Relaxed structures from a DFT study of the aqueous equilibrium [Ru(C3H4N2)(H2O)5]³⁺ + C3H4N2 ⇌ [Ru(C3H4N2)2(H2O)4]³⁺ + H2O; ligand, in any protonation state: imidazole

They can include metastable forms and fragments. Learned potentials proposed many of the starting structures.

A dissolved species (6 C, 16 H, 4 N, 4 O and 1 Ru atoms, charge +3, doublet), relaxed in B3LYP-D4 in a continuum of water:
31
pbc="F F F"
Ru 0.199 0.808 -0.619
C -2.912 -1.517 0.959
C -1.77 -0.78 1.097
N -1.383 -0.343 -0.161
C -2.276 -0.81 -1.041
N -3.204 -1.52 -0.39
H -3.533 -2.032 1.686
H -1.205 -0.532 1.992
H -2.262 -0.645 -2.116
C 2.322 -1.979 1.701
C 1.43 -1.658 0.715
N 1.341 -0.276 0.646
C 2.162 0.226 1.572
N 2.764 -0.781 2.22
H 2.674 -2.937 2.073
H 0.853 -2.305 0.061
H 2.329 1.281 1.775
O 1.846 2.02 -1.12
O -0.997 1.982 -1.914
O 0.727 -0.409 -2.198
O -0.212 2.138 0.91
H -4 -1.983 -0.83
H 3.443 -0.668 2.972
H 2.186 2.604 -0.419
H 1.75 2.566 -1.92
H -1.277 1.562 -2.746
H -0.62 2.846 -2.156
H 0.437 -0.106 -3.077
H 0.514 -1.358 -2.142
H -0.463 1.781 1.781
H -0.866 2.825 0.692

A dissolved species (6 C, 16 H, 4 N, 4 O and 1 Ru atoms, charge +3, doublet), relaxed in B3LYP-D4 in a continuum of water:
31
pbc="F F F"
Ru -0.254 1.004 0.089
C 2.624 -1.201 2.181
C 1.649 -0.245 2.103
N 1.184 -0.208 0.796
C 1.867 -1.125 0.101
N 2.738 -1.733 0.912
H 3.237 -1.544 3.009
H 1.254 0.411 2.873
H 1.744 -1.35 -0.956
C -1.915 -2.552 -1.413
C -1.356 -1.808 -0.41
N -1.07 -0.548 -0.914
C -1.45 -0.532 -2.194
N -1.961 -1.728 -2.518
H -2.278 -3.575 -1.438
H -1.138 -2.08 0.619
H -1.366 0.311 -2.876
O 0.62 2.641 1.104
O 0.83 1.515 -1.597
O -1.768 2.289 -0.611
O -1.452 0.621 1.723
H 1.304 0.813 -2.078
H -1.862 3.137 -0.143
H -1.375 -0.246 2.162
H 0.551 2.63 2.075
H -2.326 -1.978 -3.437
H 3.382 -2.472 0.628
H -1.763 2.493 -1.562
H 1.463 2.244 -1.471
H -1.43 1.295 2.426
H 0.319 3.521 0.817

A dissolved species (6 C, 16 H, 4 N, 4 O and 1 Ru atoms, charge +3, doublet), relaxed in B3LYP-D4 in a continuum of water:
31
pbc="F F F"
Ru 0.156 -0.797 0.654
C -1.32 3.143 0.767
C -1.33 1.857 0.298
N -0.31 1.159 0.925
C 0.303 2.005 1.755
N -0.288 3.207 1.677
H -1.944 4.001 0.536
H -1.982 1.389 -0.434
H 1.145 1.77 2.402
C 0.476 0.301 -3.369
C 0.69 0.528 -2.039
N 0.151 -0.536 -1.328
C -0.379 -1.387 -2.216
N -0.197 -0.904 -3.448
H 0.735 0.877 -4.252
H 1.183 1.36 -1.544
H -0.882 -2.323 -1.984
O 0.16 -1.098 2.725
O -1.839 -1.349 0.603
O 0.637 -2.864 0.481
O 2.167 -0.335 0.758
H -2.472 -0.774 1.069
H -0.032 -3.415 0.039
H 0.179 -2.024 3.025
H 2.473 0.502 0.365
H -0.014 4.029 2.215
H -0.508 -1.359 -4.306
H -2.02 -2.258 0.905
H 0.815 -0.612 3.255
H 1.479 -3.062 0.035
H 2.767 -1.03 0.431

A dissolved species (6 C, 16 H, 4 N, 4 O and 1 Ru atoms, charge +3, doublet), relaxed in B3LYP-D4 in a continuum of water:
31
pbc="F F F"
Ru -0.135 0.099 -1
C 3.058 -0.385 1.659
C 1.94 -0.839 1.015
N 1.474 0.179 0.195
C 2.293 1.225 0.343
N 3.256 0.907 1.216
H 3.718 -0.857 2.381
H 1.438 -1.799 1.08
H 2.209 2.183 -0.165
C -2.697 -1.266 2.013
C -2.068 -1.408 0.807
N -1.301 -0.273 0.586
C -1.463 0.536 1.641
N -2.295 -0.043 2.512
H -3.383 -1.913 2.551
H -2.114 -2.221 0.09
H -0.988 1.503 1.783
O -1.788 0.009 -2.279
O 0.146 -1.969 -1.257
O -0.419 2.165 -0.744
O 1.082 0.455 -2.668
H -1.351 2.44 -0.819
H 1.016 -2.201 -1.628
H -2.366 -0.772 -2.218
H 1.154 1.363 -3.008
H 4.015 1.527 1.5
H -2.581 0.363 3.404
H -2.367 0.79 -2.319
H -0.508 -2.38 -1.85
H 0.065 2.712 -1.388
H 0.959 -0.13 -3.436

A dissolved species (6 C, 16 H, 4 N, 4 O and 1 Ru atoms, charge +3, doublet), relaxed in B3LYP-D4 in a continuum of water:
31
pbc="F F F"
Ru 0.358 0.705 0.651
C -0.158 -3.456 0.781
C -0.644 -2.179 0.834
N 0.415 -1.305 0.634
C 1.519 -2.045 0.469
N 1.198 -3.34 0.554
H -0.648 -4.42 0.884
H -1.659 -1.829 0.993
H 2.525 -1.669 0.301
C -1.256 1.183 -3.181
C -0.253 1.326 -2.264
N -0.681 0.771 -1.065
C -1.921 0.305 -1.259
N -2.285 0.539 -2.524
H -1.33 1.478 -4.224
H 0.727 1.782 -2.37
H -2.542 -0.189 -0.518
O 0.307 2.8 0.765
O -1.444 0.62 1.716
O 1.423 0.745 2.453
O 2.221 0.819 -0.317
H 0.928 3.307 0.213
H 2.309 0.314 -1.145
H -1.921 1.468 1.756
H 1.144 0.136 3.159
H -3.184 0.278 -2.93
H 1.859 -4.112 0.466
H -1.345 0.327 2.639
H 2.506 1.724 -0.535
H -0.562 3.23 0.673
H 2.392 0.687 2.392

A dissolved species (6 C, 16 H, 4 N, 4 O and 1 Ru atoms, charge +3, doublet), relaxed in B3LYP-D4 in a continuum of water:
31
pbc="F F F"
Ru -0.838 0.41 0.319
C 1.434 -2.701 1.954
C 0.798 -1.494 2.044
N 0.213 -1.224 0.815
C 0.494 -2.248 0.001
N 1.23 -3.147 0.664
H 2.003 -3.274 2.681
H 0.711 -0.815 2.886
H 0.188 -2.34 -1.038
C 2.443 1.366 -2.092
C 1.874 1.095 -0.879
N 0.52 0.867 -1.081
C 0.278 0.998 -2.39
N 1.42 1.301 -3.018
H 3.466 1.594 -2.377
H 2.324 1.04 0.107
H -0.686 0.886 -2.88
O -1.917 -0.691 -1.113
O -2.269 -0.084 1.765
O 0.251 1.514 1.737
O -1.936 2.129 -0.157
H 1.581 -4.019 0.269
H 1.51 1.46 -4.021
H -2.57 -0.166 -1.609
H -2.415 -1.439 -0.738
H -3.203 -0.043 1.497
H -2.206 0.328 2.644
H -0.13 1.497 2.632
H 0.34 2.456 1.508
H -2.18 2.712 0.583
H -2.729 2.032 -0.714

A dissolved species (6 C, 16 H, 4 N, 4 O and 1 Ru atoms, charge +3, doublet), relaxed in B3LYP-D4 in a continuum of water:
31
pbc="F F F"
Ru 0.088 -0.789 0.587
C -0.059 -0.547 -3.587
C -0.488 -1.05 -2.39
N 0.273 -0.473 -1.384
C 1.141 0.364 -1.963
N 0.958 0.338 -3.288
H -0.379 -0.738 -4.607
H -1.266 -1.778 -2.18
H 1.874 0.981 -1.449
C -1.33 3.143 0.746
C -1.398 1.849 0.308
N -0.337 1.15 0.865
C 0.358 2.006 1.623
N -0.224 3.209 1.569
H -1.956 4.008 0.548
H -2.111 1.375 -0.36
H 1.248 1.774 2.203
O -1.957 -1.187 0.306
O 0.537 -2.812 0.297
O 2.13 -0.375 0.869
O -0.14 -1.144 2.639
H 0.657 -1.193 3.196
H 2.722 -0.962 0.366
H 1.215 -3.207 0.871
H -2.155 -2.119 0.106
H 0.104 4.038 2.065
H 2.421 -0.446 1.795
H -0.709 -1.892 2.892
H 1.489 0.889 -3.962
H -2.507 -0.964 1.079
H -0.199 -3.447 0.241

A dissolved species (6 C, 16 H, 4 N, 4 O and 1 Ru atoms, charge +3, doublet), relaxed in B3LYP-D4 in a continuum of water:
31
pbc="F F F"
Ru 0.594 -0.168 -0.775
C 0.796 1.399 3.098
C 0.386 1.447 1.795
N 0.867 0.317 1.151
C 1.553 -0.4 2.049
N 1.527 0.235 3.226
H 0.635 2.075 3.933
H -0.215 2.19 1.279
H 2.062 -1.342 1.864
C -3.412 -0.65 0.334
C -2.084 -0.957 0.44
N -1.387 -0.172 -0.467
C -2.278 0.594 -1.107
N -3.503 0.32 -0.644
H -4.286 -1.026 0.859
H -1.581 -1.663 1.094
H -2.058 1.319 -1.886
O 2.661 -0.139 -1.102
O 0.691 -2.204 -0.255
O 0.496 1.87 -1.282
O 0.305 -0.696 -2.782
H 1.98 -0.097 4.078
H -4.363 0.761 -0.971
H 3.141 -0.985 -1.103
H 2.975 0.366 -1.873
H 1.569 -2.605 -0.38
H 0.075 -2.769 -0.754
H 0.4 2.037 -2.236
H 1.281 2.377 -1.007
H 0.337 0.006 -3.455
H 0.835 -1.44 -3.121

A dissolved species with 12 outer waters (6 C, 40 H, 4 N, 16 O and 1 Ru atoms, charge +3, doublet), relaxed in B3LYP-D4 in a continuum of water:
67
pbc="F F F"
Ru -0.069 0.24 0.402
C 3.417 0.721 2.681
C 2.378 -0.031 2.204
N 1.6 0.776 1.391
C 2.163 1.99 1.382
N 3.259 1.984 2.147
H 4.241 0.474 3.344
H 2.131 -1.073 2.383
H 1.797 2.855 0.835
C -1.982 -1.052 3.911
C -1.384 -1.285 2.703
N -1.006 -0.066 2.164
C -1.366 0.884 3.031
N -1.954 0.316 4.092
H -2.419 -1.723 4.645
H -1.204 -2.221 2.187
H -1.207 1.952 2.912
O -1.8 -0.316 -0.623
O 0.554 -1.77 0.431
O -0.683 2.263 0.394
O 0.889 0.531 -1.432
H -1.674 2.375 0.47
H 1.46 -1.898 0.02
H -1.722 -1.216 -1.052
H 0.546 1.326 -1.927
H 3.886 2.798 2.305
H -2.318 0.822 4.898
H -2.145 0.349 -1.289
H -0.052 -2.308 -0.135
H -0.456 2.681 -0.467
H 0.896 -0.26 -2.043
O -0.288 2.719 -2.291
H -0.059 3.385 -2.955
H -1.223 2.434 -2.456
O -1.126 -2.698 -1.481
H -1.623 -3.525 -1.692
H -0.45 -2.552 -2.178
O -4.734 1.295 -3.975
H -4.954 0.367 -4.154
H -4.532 1.671 -4.847
O -3.334 2.523 0.429
H -3.735 1.682 0.769
H -3.766 3.253 0.898
O 4.612 -4.034 0.093
H 4.365 -4.384 0.964
H 4.653 -4.816 -0.48
O 2.862 -2.119 -0.812
H 3.496 -2.805 -0.491
H 3.347 -1.261 -0.858
O -2.742 1.642 -2.137
H -3.459 1.509 -2.805
H -3.143 2.117 -1.377
O -4.083 0.001 1.069
H -4.879 -0.297 0.605
H -3.336 -0.311 0.517
O 5.011 4.133 2.617
H 5.449 4.464 1.817
H 4.596 4.917 3.01
O -2.565 -4.972 -1.94
H -3.114 -4.952 -2.74
H -2.026 -5.774 -2.036
O 1.075 -1.745 -2.828
H 1.409 -1.746 -3.737
H 1.819 -2.058 -2.257
O 3.732 0.476 -1.073
H 4.175 0.651 -1.917
H 2.79 0.691 -1.232
